Relaxed structures from a DFT study of MoOI3 adsorbed on Si-terminated Mo3Si(110)

They can include metastable forms and reference structures, such as a clean host or a free molecule. Learned potentials proposed many of the starting structures, and made any amorphous part.

A slab (I3Mo49OSi24), relaxed in rev-vdW-DF2 with the first 32 atoms held:
77
Lattice="11.9807 0 0 -3.9936 11.2955 0 0 0 22.5" pbc="T T F"
Si 5.99 0 6
Si 9.984 1.412 6
Si 1.997 2.824 6
Si 5.99 4.236 6
Si -1.997 5.648 6
Si 1.997 7.06 6
Si 5.99 8.472 6
Si -1.997 9.884 6
Mo 0.499 0.706 6.865
Mo 3.494 0.706 6.865
Mo -0.499 3.53 6.865
Mo 8.486 3.53 6.865
Mo 4.493 6.354 6.865
Mo 7.488 6.354 6.865
Mo 0.499 9.178 6.865
Mo 3.494 9.178 6.865
Mo 7.987 0.706 7.729
Mo 5.99 2.118 7.729
Mo 3.994 3.53 7.729
Mo 1.997 4.942 7.729
Mo 0 6.354 7.729
Mo -1.997 7.766 7.729
Mo 7.987 9.178 7.729
Mo 5.99 10.589 7.729
Mo 1.498 2.118 8.594
Mo 10.483 2.118 8.594
Mo 6.489 4.942 8.594
Mo 9.485 4.942 8.594
Mo 2.496 7.766 8.594
Mo 5.491 7.766 8.594
Mo -1.498 10.589 8.594
Mo 1.498 10.589 8.594
Si 11.975 0.007 9.439
Si 3.986 1.4 9.437
Si 7.99 2.813 9.427
Si -0.005 4.224 9.434
Si 3.986 5.645 9.447
Si 7.988 7.052 9.439
Si 0.009 8.466 9.448
Si 3.983 9.865 9.451
Mo 9.4 0.626 10.31
Mo 6.556 0.789 10.32
Mo 5.449 3.435 10.325
Mo 2.545 3.615 10.323
Mo 1.448 6.262 10.319
Mo -2.529 9.114 10.291
Mo -1.476 6.418 10.368
Mo 6.56 9.218 10.358
Mo 9.988 3.505 11.123
Mo 7.999 4.917 11.072
Mo 5.975 6.302 11.096
Mo 2.003 0.712 11.158
Mo 0.009 2.115 11.154
Mo 3.987 7.744 11.17
Mo 1.994 9.18 11.168
Mo -0.001 10.585 11.16
Mo 7.562 10.683 12.05
Mo 4.42 2.019 12.052
Mo 0.406 4.882 12.099
Mo 8.423 7.661 12.12
Mo -0.492 7.838 12.092
Mo 4.457 10.524 12.108
Mo 7.594 2.274 12.214
Mo 3.534 5.085 12.184
Si 6.055 0.098 12.692
Si 9.958 1.337 12.68
Si 2.041 2.92 12.693
Si 5.88 4.186 12.694
Si 1.901 7.009 12.701
Si -2.058 9.816 12.703
Si 9.941 5.644 12.824
Si 5.942 8.527 12.75
O 7.04 7.656 13.728
Mo 7.584 5.614 13.779
I 8.089 3.028 14.905
I 4.622 5.45 14.954
I 8.655 6.419 16.197

A slab (I3Mo49OSi24), relaxed in rev-vdW-DF2 with the first 32 atoms held:
77
Lattice="11.9807 0 0 -3.9936 11.2955 0 0 0 22.5" pbc="T T F"
Si 5.99 0 6
Si 9.984 1.412 6
Si 1.997 2.824 6
Si 5.99 4.236 6
Si -1.997 5.648 6
Si 1.997 7.06 6
Si 5.99 8.472 6
Si -1.997 9.884 6
Mo 0.499 0.706 6.865
Mo 3.494 0.706 6.865
Mo -0.499 3.53 6.865
Mo 8.486 3.53 6.865
Mo 4.493 6.354 6.865
Mo 7.488 6.354 6.865
Mo 0.499 9.178 6.865
Mo 3.494 9.178 6.865
Mo 7.987 0.706 7.729
Mo 5.99 2.118 7.729
Mo 3.994 3.53 7.729
Mo 1.997 4.942 7.729
Mo 0 6.354 7.729
Mo -1.997 7.766 7.729
Mo 7.987 9.178 7.729
Mo 5.99 10.589 7.729
Mo 1.498 2.118 8.594
Mo 10.483 2.118 8.594
Mo 6.489 4.942 8.594
Mo 9.485 4.942 8.594
Mo 2.496 7.766 8.594
Mo 5.491 7.766 8.594
Mo -1.498 10.589 8.594
Mo 1.498 10.589 8.594
Si 7.997 2.827 9.429
Si 0.001 4.241 9.428
Si 3.994 5.654 9.434
Si 7.989 7.052 9.436
Si 0.006 8.479 9.44
Si 3.99 9.886 9.435
Si 0.016 0.007 9.451
Si 3.968 1.414 9.465
Mo 6.549 0.797 10.319
Mo 5.445 3.437 10.316
Mo 2.531 3.599 10.322
Mo 1.432 6.256 10.332
Mo -1.415 6.424 10.309
Mo 6.543 9.261 10.302
Mo 9.483 0.622 10.367
Mo -2.581 9.133 10.356
Mo -0.02 2.142 11.085
Mo 9.977 3.57 11.105
Mo 7.975 4.942 11.15
Mo 5.996 6.35 11.143
Mo 0.03 10.607 11.127
Mo 1.992 0.698 11.224
Mo 3.999 7.778 11.153
Mo 2.009 9.171 11.151
Mo 3.598 5.067 12.038
Mo 7.573 2.174 12.101
Mo 8.424 7.704 12.114
Mo -0.403 7.81 12.092
Mo 4.463 10.514 12.087
Mo 4.476 1.987 12.182
Mo 0.387 4.762 12.249
Mo 7.506 10.698 12.301
Si 6.065 0.042 12.697
Si 2.194 2.984 12.709
Si 5.956 4.146 12.689
Si -1.98 5.723 12.666
Si 1.955 6.949 12.701
Si 6.025 8.517 12.679
Si 9.973 1.46 12.79
Si -1.949 9.625 12.785
O -2.564 11.202 13.163
Mo 0.366 1.662 13.695
I 3.304 1.745 14.993
I -0.262 4.024 14.994
I 7.249 10.88 15.275

A slab (I3Mo49OSi24), relaxed in rev-vdW-DF2 with the first 32 atoms held:
77
Lattice="11.9807 0 0 -3.9936 11.2955 0 0 0 22.5" pbc="T T F"
Si 5.99 0 6
Si 9.984 1.412 6
Si 1.997 2.824 6
Si 5.99 4.236 6
Si -1.997 5.648 6
Si 1.997 7.06 6
Si 5.99 8.472 6
Si -1.997 9.884 6
Mo 0.499 0.706 6.865
Mo 3.494 0.706 6.865
Mo -0.499 3.53 6.865
Mo 8.486 3.53 6.865
Mo 4.493 6.354 6.865
Mo 7.488 6.354 6.865
Mo 0.499 9.178 6.865
Mo 3.494 9.178 6.865
Mo 7.987 0.706 7.729
Mo 5.99 2.118 7.729
Mo 3.994 3.53 7.729
Mo 1.997 4.942 7.729
Mo 0 6.354 7.729
Mo -1.997 7.766 7.729
Mo 7.987 9.178 7.729
Mo 5.99 10.589 7.729
Mo 1.498 2.118 8.594
Mo 10.483 2.118 8.594
Mo 6.489 4.942 8.594
Mo 9.485 4.942 8.594
Mo 2.496 7.766 8.594
Mo 5.491 7.766 8.594
Mo -1.498 10.589 8.594
Mo 1.498 10.589 8.594
Si 0.008 0.01 9.414
Si 4.003 1.397 9.426
Si 8.001 2.839 9.446
Si -0.014 4.232 9.434
Si 3.998 5.655 9.416
Si 7.992 7.064 9.453
Si -0.005 8.497 9.451
Si 3.991 9.885 9.467
Mo 9.456 0.623 10.323
Mo 6.567 0.774 10.317
Mo 5.431 3.442 10.32
Mo 2.559 3.63 10.315
Mo 1.431 6.275 10.319
Mo -1.463 6.456 10.322
Mo 6.521 9.232 10.291
Mo -2.568 9.12 10.368
Mo 2.036 0.764 11.092
Mo 0.015 2.147 11.15
Mo 3.969 7.736 11.136
Mo 9.989 3.533 11.172
Mo 7.992 4.949 11.167
Mo 5.969 6.316 11.15
Mo 1.995 9.174 11.166
Mo 0.011 10.61 11.187
Mo 7.575 10.742 12.041
Mo 4.456 2.058 12.121
Mo 7.567 2.19 12.086
Mo 0.458 4.894 12.116
Mo 3.533 4.996 12.11
Mo -0.446 7.855 12.114
Mo 8.366 7.633 12.215
Mo 4.485 10.476 12.227
Si 6.073 0.082 12.684
Si 2.045 2.882 12.69
Si 5.957 4.157 12.692
Si -1.934 5.72 12.691
Si 1.952 7.004 12.698
Si 5.951 8.434 12.65
Si 9.969 1.363 12.775
Si -1.967 9.842 12.75
O -3.103 10.578 13.794
Mo 6.896 10.063 14.276
I 4.191 9.806 15.049
I 8.118 7.725 15.115
I 10.649 1.308 15.492

A slab (I3Mo49OSi24), relaxed in rev-vdW-DF2 with the first 32 atoms held:
77
Lattice="11.9807 0 0 -3.9936 11.2955 0 0 0 22.5" pbc="T T F"
Si 5.99 0 6
Si 9.984 1.412 6
Si 1.997 2.824 6
Si 5.99 4.236 6
Si -1.997 5.648 6
Si 1.997 7.06 6
Si 5.99 8.472 6
Si -1.997 9.884 6
Mo 0.499 0.706 6.865
Mo 3.494 0.706 6.865
Mo -0.499 3.53 6.865
Mo 8.486 3.53 6.865
Mo 4.493 6.354 6.865
Mo 7.488 6.354 6.865
Mo 0.499 9.178 6.865
Mo 3.494 9.178 6.865
Mo 7.987 0.706 7.729
Mo 5.99 2.118 7.729
Mo 3.994 3.53 7.729
Mo 1.997 4.942 7.729
Mo 0 6.354 7.729
Mo -1.997 7.766 7.729
Mo 7.987 9.178 7.729
Mo 5.99 10.589 7.729
Mo 1.498 2.118 8.594
Mo 10.483 2.118 8.594
Mo 6.489 4.942 8.594
Mo 9.485 4.942 8.594
Mo 2.496 7.766 8.594
Mo 5.491 7.766 8.594
Mo -1.498 10.589 8.594
Mo 1.498 10.589 8.594
Si 11.974 0.007 9.439
Si 3.986 1.4 9.437
Si 7.99 2.813 9.427
Si -0.004 4.224 9.434
Si 3.986 5.645 9.447
Si 7.989 7.052 9.439
Si 0.009 8.467 9.448
Si 3.983 9.864 9.451
Mo 9.4 0.626 10.31
Mo 6.556 0.789 10.32
Mo 5.449 3.434 10.325
Mo 2.545 3.616 10.324
Mo 1.448 6.261 10.32
Mo -2.529 9.114 10.292
Mo -1.476 6.419 10.367
Mo 6.56 9.219 10.358
Mo 9.987 3.505 11.122
Mo 7.999 4.918 11.072
Mo 5.974 6.303 11.095
Mo 2.003 0.712 11.157
Mo 0.009 2.115 11.154
Mo 3.987 7.744 11.17
Mo 1.994 9.18 11.168
Mo -0.001 10.585 11.16
Mo 7.563 10.684 12.05
Mo 4.42 2.019 12.053
Mo 0.405 4.882 12.101
Mo 8.42 7.659 12.12
Mo -0.492 7.839 12.092
Mo 4.458 10.525 12.109
Mo 7.594 2.274 12.213
Mo 3.533 5.086 12.184
Si 6.056 0.098 12.692
Si 9.958 1.338 12.68
Si 2.041 2.92 12.693
Si 5.88 4.186 12.694
Si 1.9 7.009 12.701
Si -2.058 9.816 12.704
Si 9.939 5.645 12.822
Si 5.942 8.527 12.751
O 7.039 7.657 13.731
Mo 7.581 5.617 13.78
I 8.078 3.028 14.906
I 4.621 5.454 14.957
I 8.649 6.408 16.203

A slab (I3Mo49OSi24), relaxed in rev-vdW-DF2 with the first 32 atoms held:
77
Lattice="11.9807 0 0 -3.9936 11.2955 0 0 0 22.5" pbc="T T F"
Si 5.99 0 6
Si 9.984 1.412 6
Si 1.997 2.824 6
Si 5.99 4.236 6
Si -1.997 5.648 6
Si 1.997 7.06 6
Si 5.99 8.472 6
Si -1.997 9.884 6
Mo 0.499 0.706 6.865
Mo 3.494 0.706 6.865
Mo -0.499 3.53 6.865
Mo 8.486 3.53 6.865
Mo 4.493 6.354 6.865
Mo 7.488 6.354 6.865
Mo 0.499 9.178 6.865
Mo 3.494 9.178 6.865
Mo 7.987 0.706 7.729
Mo 5.99 2.118 7.729
Mo 3.994 3.53 7.729
Mo 1.997 4.942 7.729
Mo 0 6.354 7.729
Mo -1.997 7.766 7.729
Mo 7.987 9.178 7.729
Mo 5.99 10.589 7.729
Mo 1.498 2.118 8.594
Mo 10.483 2.118 8.594
Mo 6.489 4.942 8.594
Mo 9.485 4.942 8.594
Mo 2.496 7.766 8.594
Mo 5.491 7.766 8.594
Mo -1.498 10.589 8.594
Mo 1.498 10.589 8.594
Si 0.004 0.001 9.44
Si 3.984 1.406 9.433
Si 3.994 5.65 9.442
Si 7.979 7.049 9.439
Si 0.008 8.487 9.433
Si 3.989 9.871 9.429
Si 8.002 2.826 9.456
Si -0.013 4.228 9.455
Mo 9.453 0.627 10.31
Mo 6.549 0.795 10.315
Mo 5.441 3.442 10.308
Mo 1.431 6.264 10.3
Mo -1.415 6.422 10.308
Mo -2.577 9.11 10.316
Mo 6.561 9.265 10.319
Mo 2.495 3.61 10.358
Mo 1.996 0.684 11.133
Mo 0.023 2.104 11.144
Mo 7.987 4.927 11.147
Mo 1.987 9.173 11.149
Mo 10.005 3.541 11.186
Mo 5.99 6.353 11.155
Mo 3.993 7.756 11.152
Mo 0.01 10.594 11.153
Mo 4.409 10.471 12.022
Mo 4.452 2.042 12.069
Mo 3.514 4.997 12.093
Mo 8.434 7.71 12.091
Mo -0.448 7.845 12.071
Mo 7.547 2.245 12.161
Mo 7.592 10.699 12.246
Mo 0.379 4.822 12.274
Si 6.054 0.077 12.688
Si 9.864 1.262 12.672
Si 5.921 4.184 12.681
Si -2.008 5.762 12.666
Si 1.947 6.988 12.665
Si 6.039 8.55 12.68
Si -2.013 9.816 12.691
Si 2.11 2.847 12.845
Mo -0.374 2.535 13.826
O 1.505 2.143 14.238
I 8.862 2.837 14.885
I 0.096 4.944 15.13
I 7.614 11.137 15.105
